Relaxed structures: P-4m2 CdZnTe2(001) [zincblende (100)] on P63cm YInO3(10-10)

4 cells of CdZnTe2(001) on 1 of YInO3(10-10), with [1-10] along [1-210]; the film is strained by +0.1% and −2.1% in the plane and +1.2% along its normal. The learned potential PET-MAD placed the film on the substrate, for up to three pairs of terminations. DFT then relaxed up to 6 Å on each side of the interface, with the rest of the substrate held and the rest of the film rigid, and the same atoms of each slab alone.

The interface (16 Cd, 24 In, 72 O, 32 Te, 24 Y and 16 Zn atoms), relaxed in r2SCAN+rVV10:
184
Lattice="6.2753 0 0 0 12.2627 0 0 0 60.48" pbc="T T F"
O 1.762 4.937 7.444
O 4.513 11.066 7.443
O 6.052 2.427 7.464
O 0.228 8.56 7.46
O 2.142 0.913 7.605
In 1.819 2.919 7.611
O 4.137 7.045 7.604
In 4.459 9.051 7.61
Y 6.236 0.172 7.713
Y 0.041 6.306 7.714
O 5.317 5.012 9.162
Y 3.147 5.759 9.238
O 0.959 11.144 9.162
Y 3.128 11.89 9.24
In 5.152 2.899 9.268
O 3.095 3.286 9.311
In 1.123 9.031 9.268
O 3.182 9.418 9.311
O 5.113 0.788 9.508
O 1.164 6.92 9.51
O 2.005 0.805 10.957
O 4.271 6.937 10.956
In 2.071 2.882 11.128
O 6.238 3.218 11.089
In 4.205 9.013 11.127
O 0.038 9.351 11.089
Y 6.274 5.733 11.158
Y 0.001 11.864 11.158
O 2.175 4.975 11.276
O 4.102 11.105 11.277
Y 3.138 0.061 12.93
O 5.413 0.8 12.93
O 3.138 2.484 12.93
In 5.23 2.879 12.93
O 5.056 4.981 12.93
Y 3.138 6.193 12.93
O 0.862 6.931 12.93
O 3.138 8.615 12.93
In 1.046 9.011 12.93
O 1.22 11.112 12.93
O 2.179 4.981 14.591
O 4.097 11.112 14.591
In 2.092 2.879 14.742
O 0 3.226 14.742
Y 0 5.758 14.742
In 4.184 9.011 14.742
O 0 9.357 14.742
Y 0 11.889 14.742
O 2 0.8 14.901
O 4.275 6.931 14.901
O 5.138 0.8 16.395
O 1.138 6.931 16.395
In 5.229 2.879 16.553
O 3.138 3.226 16.553
Y 3.138 5.758 16.553
In 1.046 9.011 16.553
O 3.138 9.357 16.553
Y 3.138 11.889 16.553
O 5.316 4.981 16.704
O 0.959 11.112 16.704
Y 0 0.061 18.365
O 2.275 0.8 18.365
O 0 2.484 18.365
In 2.092 2.879 18.365
O 1.918 4.981 18.365
Y 0 6.193 18.365
O 4 6.931 18.365
O 0 8.615 18.365
In 4.183 9.011 18.365
O 4.357 11.112 18.365
O 5.316 4.981 20.026
O 0.959 11.112 20.026
In 5.229 2.879 20.177
O 3.138 3.226 20.177
Y 3.138 5.758 20.177
In 1.046 9.011 20.177
O 3.138 9.357 20.177
Y 3.138 11.889 20.177
O 5.138 0.8 20.336
O 1.138 6.931 20.336
O 2 0.8 21.829
O 4.275 6.931 21.829
In 2.092 2.879 21.988
O 0 3.226 21.988
Y 0 5.758 21.988
In 4.184 9.011 21.988
O 0 9.357 21.988
Y 0 11.889 21.988
O 2.179 4.981 22.139
O 4.097 11.112 22.139
Y 3.139 0.079 23.751
O 5.419 0.814 23.785
O 3.127 2.483 23.804
In 5.227 2.886 23.827
O 5.06 4.981 23.801
Y 3.137 6.216 23.751
O 0.852 6.964 23.784
O 3.156 8.617 23.81
In 1.051 9.028 23.848
O 1.202 11.109 23.812
O 2.132 4.993 25.359
O 4.133 11.118 25.363
In 2.083 2.853 25.638
Y 0.021 5.755 25.572
In 4.221 8.993 25.639
Y 6.242 11.893 25.596
O 1.979 0.753 25.735
O 6.268 3.194 25.655
O 0.052 9.334 25.734
O 4.266 6.894 25.766
O 4.981 0.801 27.212
O 3.24 3.377 27.244
Y 3.151 5.635 27.218
Y 3.063 11.787 27.215
O 1.198 6.868 27.349
O 3.086 9.528 27.256
In 5.224 2.887 27.521
O 5.403 5.031 27.544
In 1.13 9.032 27.602
O 0.86 11.222 27.695
Zn 5.977 0.05 28.837
Zn 6.097 6.285 28.825
Te 0.776 2.339 29.765
Te 3.877 11.405 30.203
Te 3.784 5.395 30.272
Te 0.59 8.337 30.274
Cd 5.465 3.696 31.711
Cd 2.361 0.833 31.8
Cd 2.319 6.866 32.016
Cd 5.382 9.966 32.006
Te 3.826 2.377 33.603
Te 0.599 5.342 33.604
Te 0.718 11.605 33.586
Te 3.789 8.487 33.707
Zn 5.366 0.822 35.103
Zn 2.228 3.887 35.103
Zn 5.366 6.953 35.103
Zn 2.228 10.019 35.103
Te 0.659 2.354 36.584
Te 3.797 5.42 36.584
Te 0.659 8.486 36.584
Te 3.797 11.551 36.584
Cd 2.228 0.822 38.332
Cd 5.366 3.887 38.332
Cd 2.228 6.953 38.332
Cd 5.366 10.019 38.332
Te 3.797 2.354 40.081
Te 0.659 5.42 40.081
Te 3.797 8.486 40.081
Te 0.659 11.551 40.081
Zn 5.366 0.822 41.561
Zn 2.228 3.887 41.561
Zn 5.366 6.953 41.561
Zn 2.228 10.019 41.561
Te 0.659 2.354 43.042
Te 3.797 5.42 43.042
Te 0.659 8.486 43.042
Te 3.797 11.551 43.042
Cd 2.228 0.822 44.791
Cd 5.366 3.887 44.791
Cd 2.228 6.953 44.791
Cd 5.366 10.019 44.791
Te 3.797 2.354 46.539
Te 0.659 5.42 46.539
Te 3.797 8.486 46.539
Te 0.659 11.551 46.539
Zn 5.366 0.822 48.02
Zn 2.228 3.887 48.02
Zn 5.366 6.953 48.02
Zn 2.228 10.019 48.02
Te 0.665 2.361 49.49
Te 3.797 5.41 49.489
Te 0.665 8.493 49.49
Te 3.797 11.541 49.489
Cd 2.239 0.826 51.245
Cd 2.239 6.958 51.245
Cd 5.373 3.888 51.261
Cd 5.373 10.02 51.261
Te 0.49 5.61 53.048
Te 0.49 11.741 53.048
Te 3.973 2.175 53.055
Zn 2.228 3.89 53.056
Te 3.973 8.307 53.055
Zn 2.228 10.021 53.056

The strained slab of P-4m2 CdZnTe2(001) [zincblende (100)] alone (16 Cd, 32 Te and 16 Zn atoms), relaxed in r2SCAN+rVV10:
64
Lattice="6.2753 0 0 0 12.2627 0 0 0 36" pbc="T T F"
Zn 5.351 0.821 6.504
Te 0.822 2.533 6.511
Te 3.615 5.235 6.509
Zn 5.353 6.954 6.504
Te 0.824 8.666 6.511
Te 3.613 11.364 6.508
Cd 2.212 0.812 8.302
Cd 5.351 3.88 8.315
Cd 2.213 6.945 8.302
Cd 5.351 10.012 8.315
Te 3.789 2.334 10.071
Te 0.645 5.417 10.072
Te 3.79 8.466 10.071
Te 0.644 11.548 10.072
Zn 5.356 0.812 11.543
Zn 2.219 3.877 11.543
Zn 5.356 6.943 11.543
Zn 2.219 10.009 11.543
Te 0.65 2.345 13.023
Te 3.788 5.41 13.023
Te 0.65 8.476 13.023
Te 3.788 11.542 13.023
Cd 2.219 0.812 14.772
Cd 5.356 3.877 14.772
Cd 2.219 6.943 14.772
Cd 5.356 10.009 14.772
Te 3.788 2.345 16.52
Te 0.65 5.41 16.52
Te 3.788 8.476 16.52
Te 0.65 11.542 16.52
Zn 5.356 0.812 18.001
Zn 2.219 3.877 18.001
Zn 5.356 6.943 18.001
Zn 2.219 10.009 18.001
Te 0.65 2.345 19.482
Te 3.788 5.41 19.482
Te 0.65 8.476 19.482
Te 3.788 11.542 19.482
Cd 2.219 0.812 21.23
Cd 5.356 3.877 21.23
Cd 2.219 6.943 21.23
Cd 5.356 10.009 21.23
Te 3.788 2.345 22.978
Te 0.65 5.41 22.978
Te 3.788 8.476 22.978
Te 0.65 11.542 22.978
Zn 5.356 0.812 24.459
Zn 2.219 3.877 24.459
Zn 5.356 6.943 24.459
Zn 2.219 10.009 24.459
Te 0.656 2.352 25.929
Te 3.787 5.4 25.929
Te 0.656 8.483 25.929
Te 3.787 11.531 25.929
Cd 2.229 0.816 27.684
Cd 5.363 3.878 27.7
Cd 2.229 6.948 27.684
Cd 5.363 10.01 27.7
Te 3.963 2.166 29.494
Zn 2.218 3.88 29.496
Te 0.481 5.6 29.487
Te 3.963 8.297 29.494
Zn 2.218 10.011 29.496
Te 0.481 11.731 29.487

The interface (16 Cd, 24 In, 72 O, 32 Te, 24 Y and 16 Zn atoms), relaxed in r2SCAN+rVV10:
184
Lattice="6.2753 0 0 0 12.2627 0 0 0 60.48" pbc="T T F"
O 5.228 4.878 7.423
O 1.048 11.01 7.422
O 2.921 3.334 7.496
O 3.358 9.468 7.493
In 4.972 2.863 7.642
In 1.307 8.996 7.642
O 4.954 0.848 7.684
Y 3.131 5.629 7.737
O 1.327 6.981 7.682
Y 3.145 11.763 7.738
O 2.01 0.744 9.178
O 4.266 6.876 9.176
In 2.024 2.843 9.296
Y 6.27 5.746 9.284
In 4.252 8.974 9.294
Y 0.005 11.876 9.285
O 6.24 3.187 9.358
O 0.037 9.319 9.358
O 2.148 4.976 9.559
O 4.128 11.107 9.559
O 3.102 2.491 11.126
O 5.061 4.984 11.139
O 3.176 8.622 11.124
O 1.215 11.115 11.14
Y 3.141 0.08 11.191
O 5.41 0.811 11.161
In 5.206 2.884 11.169
Y 3.135 6.211 11.191
O 0.866 6.943 11.159
In 1.071 9.016 11.169
O 2.179 4.981 12.814
O 4.097 11.112 12.814
In 2.092 2.879 12.965
O 0 3.226 12.965
Y 0 5.758 12.965
In 4.184 9.011 12.965
O 0 9.357 12.965
Y 0 11.889 12.965
O 2 0.8 13.124
O 4.275 6.931 13.124
O 5.138 0.8 14.617
O 1.138 6.931 14.617
In 5.229 2.879 14.776
O 3.138 3.226 14.776
Y 3.138 5.758 14.776
In 1.046 9.011 14.776
O 3.138 9.357 14.776
Y 3.138 11.889 14.776
O 5.316 4.981 14.927
O 0.959 11.112 14.927
Y 0 0.061 16.588
O 2.275 0.8 16.588
O 0 2.484 16.588
In 2.092 2.879 16.588
O 1.918 4.981 16.588
Y 0 6.193 16.588
O 4 6.931 16.588
O 0 8.615 16.588
In 4.183 9.011 16.588
O 4.357 11.112 16.588
O 5.316 4.981 18.249
O 0.959 11.112 18.249
In 5.229 2.879 18.399
O 3.138 3.226 18.399
Y 3.138 5.758 18.399
In 1.046 9.011 18.399
O 3.138 9.357 18.399
Y 3.138 11.889 18.399
O 5.138 0.8 18.558
O 1.138 6.931 18.558
O 2 0.8 20.052
O 4.275 6.931 20.052
In 2.092 2.879 20.211
O 0 3.226 20.211
Y 0 5.758 20.211
In 4.184 9.011 20.211
O 0 9.357 20.211
Y 0 11.889 20.211
O 2.179 4.981 20.361
O 4.097 11.112 20.361
Y 3.138 0.061 22.022
O 5.413 0.8 22.022
O 3.138 2.484 22.022
In 5.23 2.879 22.022
O 5.056 4.981 22.022
Y 3.138 6.193 22.022
O 0.862 6.931 22.022
O 3.138 8.615 22.022
In 1.046 9.011 22.022
O 1.22 11.112 22.022
O 2.189 4.938 23.669
O 4.094 11.088 23.671
O 6.256 3.234 23.841
Y 0 5.737 23.787
O 0.01 9.371 23.833
Y 0 11.876 23.788
In 2.083 2.86 23.888
In 4.191 8.994 23.864
O 2.019 0.799 24
O 4.27 6.92 23.987
O 5.117 0.797 25.414
O 1.172 6.927 25.391
Y 3.113 5.734 25.618
Y 3.181 11.86 25.63
In 5.18 2.902 25.656
In 1.071 9.045 25.652
O 3.159 9.38 25.688
O 3.071 3.236 25.778
O 5.304 5.018 25.784
O 1.005 11.169 25.754
Y 0.067 0.177 27.244
Y 0.005 6.336 27.233
O 0.073 2.407 27.257
O 6.183 8.55 27.254
O 3.95 6.927 27.398
O 4.518 11.125 27.394
O 1.884 5.118 27.545
O 2.341 0.733 27.6
In 4.198 9.032 27.555
In 2.014 2.908 27.659
Zn 3.296 5.76 28.856
Zn 3.455 11.973 28.882
Te 2.315 9.687 29.774
Te 5.516 0.68 30.245
Te 2.529 3.613 30.326
Te 5.478 6.642 30.271
Cd 3.75 8.263 31.792
Cd 0.613 11.094 31.778
Cd 0.656 5.017 31.93
Cd 3.879 1.922 32.096
Te 2.248 0.299 33.62
Te 2.342 6.565 33.599
Te 5.444 9.575 33.622
Te 5.488 3.472 33.723
Zn 0.762 1.927 35.12
Zn 3.9 4.993 35.12
Zn 0.762 8.058 35.12
Zn 3.9 11.124 35.12
Te 5.468 0.394 36.6
Te 2.331 3.46 36.6
Te 5.468 6.525 36.6
Te 2.331 9.591 36.6
Cd 3.9 1.927 38.349
Cd 0.762 4.993 38.349
Cd 3.9 8.058 38.349
Cd 0.762 11.124 38.349
Te 2.331 0.394 40.097
Te 5.468 3.46 40.097
Te 2.331 6.525 40.097
Te 5.468 9.591 40.097
Zn 0.762 1.927 41.578
Zn 3.9 4.993 41.578
Zn 0.762 8.058 41.578
Zn 3.9 11.124 41.578
Te 5.468 0.394 43.059
Te 2.331 3.46 43.059
Te 5.468 6.525 43.059
Te 2.331 9.591 43.059
Cd 3.9 1.927 44.807
Cd 0.762 4.993 44.807
Cd 3.9 8.058 44.807
Cd 0.762 11.124 44.807
Te 2.331 0.394 46.556
Te 5.468 3.46 46.556
Te 2.331 6.525 46.556
Te 5.468 9.591 46.556
Zn 0.762 1.927 48.036
Zn 3.9 4.993 48.036
Zn 0.762 8.058 48.036
Zn 3.9 11.124 48.036
Te 5.474 0.401 49.506
Te 2.33 3.45 49.506
Te 5.474 6.532 49.506
Te 2.33 9.581 49.506
Cd 3.906 1.928 51.277
Cd 0.772 4.997 51.262
Cd 3.906 8.059 51.277
Cd 0.772 11.129 51.262
Te 2.506 0.215 53.071
Zn 0.761 1.929 53.073
Te 5.299 3.65 53.064
Te 2.506 6.346 53.071
Zn 0.761 8.061 53.073
Te 5.299 9.781 53.064

The interface (16 Cd, 24 In, 72 O, 32 Te, 24 Y and 16 Zn atoms), relaxed in r2SCAN+rVV10:
184
Lattice="6.2753 0 0 0 12.2627 0 0 0 60.48" pbc="T T F"
O 1.78 0.902 7.429
O 4.501 7.035 7.427
O 6.059 3.372 7.484
O 0.222 9.507 7.483
In 1.829 2.915 7.638
In 4.45 9.046 7.636
O 2.108 4.929 7.654
Y 6.204 5.663 7.726
O 4.168 11.06 7.652
Y 0.073 11.796 7.726
Y 3.153 0.065 9.268
O 5.403 0.773 9.313
O 3.108 2.478 9.34
In 5.172 2.873 9.292
Y 3.123 6.197 9.268
O 0.874 6.904 9.311
O 3.17 8.61 9.337
In 1.104 9.005 9.291
O 5.02 5.004 9.417
O 1.257 11.135 9.417
O 2.168 4.977 10.985
O 4.108 11.108 10.986
O 6.245 3.198 11.12
O 0.031 9.33 11.12
In 2.075 2.879 11.156
Y 6.27 5.757 11.19
In 4.2 9.011 11.154
Y 0.006 11.888 11.19
O 2.009 0.809 11.318
O 4.267 6.94 11.317
O 5.138 0.8 12.798
O 1.138 6.931 12.798
In 5.229 2.879 12.957
O 3.138 3.226 12.957
Y 3.138 5.758 12.957
In 1.046 9.011 12.957
O 3.138 9.357 12.957
Y 3.138 11.889 12.957
O 5.316 4.981 13.108
O 0.959 11.112 13.108
Y 0 0.061 14.769
O 2.275 0.8 14.769
O 0 2.484 14.769
In 2.092 2.879 14.769
O 1.918 4.981 14.769
Y 0 6.193 14.769
O 4 6.931 14.769
O 0 8.615 14.769
In 4.183 9.011 14.769
O 4.357 11.112 14.769
O 5.316 4.981 16.43
O 0.959 11.112 16.43
In 5.229 2.879 16.58
O 3.138 3.226 16.58
Y 3.138 5.758 16.58
In 1.046 9.011 16.58
O 3.138 9.357 16.58
Y 3.138 11.889 16.58
O 5.138 0.8 16.739
O 1.138 6.931 16.739
O 2 0.8 18.233
O 4.275 6.931 18.233
In 2.092 2.879 18.392
O 0 3.226 18.392
Y 0 5.758 18.392
In 4.184 9.011 18.392
O 0 9.357 18.392
Y 0 11.889 18.392
O 2.179 4.981 18.543
O 4.097 11.112 18.543
Y 3.138 0.061 20.203
O 5.413 0.8 20.203
O 3.138 2.484 20.203
In 5.23 2.879 20.203
O 5.056 4.981 20.203
Y 3.138 6.193 20.203
O 0.862 6.931 20.203
O 3.138 8.615 20.203
In 1.046 9.011 20.203
O 1.22 11.112 20.203
O 2.179 4.981 21.864
O 4.097 11.112 21.864
In 2.092 2.879 22.015
O 0 3.226 22.015
Y 0 5.758 22.015
In 4.184 9.011 22.015
O 0 9.357 22.015
Y 0 11.889 22.015
O 2 0.8 22.174
O 4.275 6.931 22.174
O 5.146 0.819 23.664
O 1.12 6.968 23.659
O 3.139 3.193 23.818
Y 3.14 5.755 23.776
O 3.144 9.33 23.825
Y 3.135 11.879 23.78
In 5.238 2.895 23.852
In 1.038 9.031 23.877
O 5.308 4.99 23.975
O 0.951 11.111 23.992
O 1.88 4.985 25.514
O 4.38 11.119 25.544
Y 6.226 0.102 25.625
O 2.212 0.737 25.624
In 2.098 2.849 25.645
Y 0.03 6.229 25.607
O 4.026 6.895 25.644
O 0.004 2.517 25.676
In 4.204 8.997 25.651
O 0.044 8.659 25.771
O 3.243 3.396 27.245
Y 3.108 5.628 27.238
Y 3.096 11.788 27.25
O 3.045 9.533 27.25
O 4.899 0.859 27.415
O 5.426 5.065 27.371
In 5.233 2.947 27.537
O 1.243 6.854 27.578
O 0.821 11.257 27.585
In 1.101 9.063 27.654
Zn 5.974 0.01 28.879
Zn 6.104 6.215 28.853
Te 0.839 2.304 29.764
Te 3.918 11.295 30.249
Te 3.948 5.336 30.271
Te 0.599 8.384 30.33
Cd 2.55 0.899 31.761
Cd 5.69 3.727 31.793
Cd 2.494 6.99 31.905
Cd 5.556 10.077 32.114
Te 3.988 2.415 33.616
Te 0.821 5.432 33.592
Te 0.917 11.703 33.619
Te 3.939 8.516 33.719
Zn 5.533 0.869 35.115
Zn 2.395 3.934 35.115
Zn 5.533 7 35.115
Zn 2.395 10.066 35.115
Te 0.827 2.402 36.596
Te 3.964 5.467 36.596
Te 0.827 8.533 36.596
Te 3.964 11.599 36.596
Cd 2.395 0.869 38.344
Cd 5.533 3.934 38.344
Cd 2.395 7 38.344
Cd 5.533 10.066 38.344
Te 3.964 2.402 40.093
Te 0.827 5.467 40.093
Te 3.964 8.533 40.093
Te 0.827 11.599 40.093
Zn 5.533 0.869 41.574
Zn 2.395 3.934 41.574
Zn 5.533 7 41.574
Zn 2.395 10.066 41.574
Te 0.827 2.402 43.054
Te 3.964 5.467 43.054
Te 0.827 8.533 43.054
Te 3.964 11.599 43.054
Cd 2.395 0.869 44.803
Cd 5.533 3.934 44.803
Cd 2.395 7 44.803
Cd 5.533 10.066 44.803
Te 3.964 2.402 46.551
Te 0.827 5.467 46.551
Te 3.964 8.533 46.551
Te 0.827 11.599 46.551
Zn 5.533 0.869 48.032
Zn 2.395 3.934 48.032
Zn 5.533 7 48.032
Zn 2.395 10.066 48.032
Te 0.832 2.409 49.502
Te 3.964 5.457 49.502
Te 0.832 8.54 49.502
Te 3.964 11.589 49.502
Cd 2.406 0.874 51.257
Cd 5.54 3.936 51.273
Cd 2.406 7.005 51.257
Cd 5.54 10.067 51.273
Te 4.14 2.223 53.067
Zn 2.394 3.937 53.068
Te 0.657 5.657 53.06
Te 4.14 8.354 53.067
Zn 2.394 10.068 53.068
Te 0.657 11.789 53.06
